Relaxed crystal structures

CsTlCu2O2 (Imm2), relaxed in r2SCAN+U:
{"group": "Imm2", "cell": {"a": 8.641, "b": 9.632, "c": 6.345}, "sites": [["Cu", "8e", 0.146, 0.1331, 0], ["O", "4c", 0.2956, 0, 0.0564], ["O", "4d", 0, 0.2654, 0.9357], ["Cs", "4c", 0.2815, 0, 0.524], ["Tl", "4d", 0, 0.3067, 0.5464]]}

CsTlCu2O2 (P-4m2), relaxed in r2SCAN+U:
{"group": "P-4m2", "cell": {"a": 9.208, "c": 6.303}, "sites": [["Tl", "4j", 0.1862, 0, 0.2386], ["O", "4j", 0.2052, 0, 0.8508], ["Cu", "8l", 0.3541, 0.1333, 0.7988], ["O", "4k", 0.5, 0.2642, 0.7596], ["Cs", "4k", 0.5, 0.2818, 0.2706]]}

CsTlCu2O2 (Pmmn), relaxed in r2SCAN+U:
{"group": "Pmmn", "origin": 1, "cell": {"a": 8.762, "b": 9.541, "c": 6.458}, "sites": [["Cu", "8g", 0.1467, 0.1353, 0.3267], ["O", "4f", 0.2972, 0, 0.3286], ["O", "4e", 0, 0.2729, 0.3278], ["Cs", "4f", 0.2843, 0, 0.8171], ["Tl", "4e", 0, 0.3102, 0.6993]]}

RbTl3Cu4O4 (Cm), relaxed in r2SCAN+U:
{"group": "Im", "cell": {"a": 8.57, "b": 9.084, "c": 6.065, "beta": 91.38}, "sites": [["Cu", "4b", 0.146, 0.1424, 0.995], ["Cu", "4b", 0.854, 0.1401, 0.0486], ["O", "2a", 0.2984, 0, 0.0335], ["O", "2a", 0.7118, 0, 0.1429], ["O", "4b", -0.0071, 0.2815, 0.9515], ["Rb", "2a", 0.2764, 0, 0.5082], ["Tl", "2a", 0.6976, 0, 0.5421], ["Tl", "4b", -0.0009, 0.2962, 0.5424]]}

CsTlCu2O2 (Pmn21), relaxed in r2SCAN+U:
{"group": "Pmn2_1", "cell": {"a": 4.938, "b": 9.17, "c": 5.955}, "sites": [["Tl", "2a", 0, 0.0762, 0.41], ["O", "2a", 0, 0.0652, -0.0178], ["Cu", "4b", 0.2498, 0.2119, -0.0598], ["O", "2a", 0, 0.6427, 0.4133], ["Cs", "2a", 0, 0.5771, -0.0763]]}
